Relaxed surfaces of La2SnS5 (Pbam)

Miller indices refer to the conventional cell with roughly a = 11.3 Å, b = 8.0 Å, c = 4.0 Å. A slab's termination, or an adsorbate's site, needn't be the most stable one. Unless it was free, the lattice is the bulk crystal's, which may come from another functional.

A (010) slab (8 La, 20 S and 4 Sn atoms), relaxed in r2SCAN:
32
Lattice="4.0243 0 0 0 11.3524 0 0 0 30.5871" pbc="T T F"
S 2.012 4.671 7.903
S 0 7.98 8.26
S 0 0.036 8.745
La 2.012 2 9.071
Sn 0 5.727 9.26
La 2.012 9.323 9.77
S 0 3.434 10.618
S 2.012 6.417 10.856
S 2.012 0.804 11.764
S 0 9.113 12.073
La 2.012 3.808 12.792
Sn 0 11.345 13.273
S 0 5.714 13.388
La 2.012 7.634 13.814
S 0 2.264 14.436
S 2.012 10.551 14.728
S 2.012 4.875 15.859
S 0 7.94 16.151
La 2.012 1.958 16.773
S 0 0.038 17.199
Sn 0 5.669 17.314
La 2.012 9.484 17.795
S 0 3.437 18.514
S 2.012 6.48 18.823
S 2.012 0.741 19.731
S 0 9.11 19.969
La 2.012 3.647 20.817
Sn 0 0.051 21.327
La 2.012 7.676 21.516
S 0 5.712 21.842
S 0 2.303 22.328
S 2.012 10.348 22.684

A (221) slab (20 La, 50 S and 10 Sn atoms), relaxed in r2SCAN:
80
Lattice="11.3328 0 0 -5.6167 12.6879 0 0 0 27.3579" pbc="T T F"
S 3.724 7.075 7.727
La 6.665 10.343 8.044
S 3.87 10.621 7.975
S 5.703 7.535 8.171
S 5.119 2.131 8.342
S -1.956 11.533 8.309
S 0.506 0.547 8.542
S 8.503 1.532 8.546
Sn -0.302 7.596 8.602
La 1.382 11.943 8.72
La -0.826 3.344 8.857
Sn 2.943 1.244 8.95
S 2.043 3.657 9.022
La 4.784 4.953 9.33
S -2.69 8.284 9.304
S 7.785 4.575 9.442
La 3.863 8.812 10.174
S 0.824 9.305 10.186
S -0.502 5.838 10.472
S 6.481 10.316 10.852
S 2.784 6.303 11.022
S 5.705 0.05 11.113
Sn 8.365 6.349 11.096
La -1.764 10.554 11.124
S 3.225 11.914 11.109
Sn 11.294 0.011 11.196
La 7.559 2.204 11.183
S 2.479 0.808 11.35
S -0.759 2.425 11.551
S 5.958 6.907 11.747
S 4.897 3.359 11.964
La 1.935 3.805 12.015
La 0.972 7.606 12.734
S -2.062 8.039 12.805
S 8.114 4.582 13.064
S 3.619 9.031 13.284
S 0.387 10.574 13.614
La 4.694 0.855 13.667
S 0 5.079 13.679
Sn 5.666 5.079 13.679
La 6.639 9.302 13.691
S -2.808 11.423 13.679
Sn 2.858 11.423 13.679
S 5.329 12.271 13.744
S 7.714 1.126 14.074
S 3.219 5.575 14.294
S 2.062 2.119 14.553
La -0.972 2.552 14.624
La -1.935 6.352 15.343
S 6.436 6.798 15.394
S 5.375 3.251 15.611
S 0.759 7.732 15.807
S -2.479 9.35 16.008
La 3.773 7.953 16.175
Sn 0.039 10.147 16.161
S 5.628 10.107 16.245
S 2.491 10.932 16.248
La -3.853 12.291 16.234
Sn 2.968 3.809 16.262
S 8.549 3.854 16.336
S -0.765 12.529 16.506
S 0.502 4.319 16.886
S 10.509 0.852 17.172
La 7.47 1.345 17.183
S 3.547 5.582 17.916
La 6.549 5.204 18.028
S 2.69 1.873 18.054
S -2.043 6.501 18.336
Sn -2.943 8.914 18.408
La 0.826 6.814 18.501
La 4.334 10.902 18.638
Sn 0.302 2.562 18.756
S 2.83 8.625 18.812
S -0.506 9.611 18.816
S 6.213 8.027 19.016
S -3.661 11.313 19.049
S 5.63 2.622 19.187
La -0.949 12.502 19.314
S 1.846 12.224 19.383
S 7.609 3.082 19.631
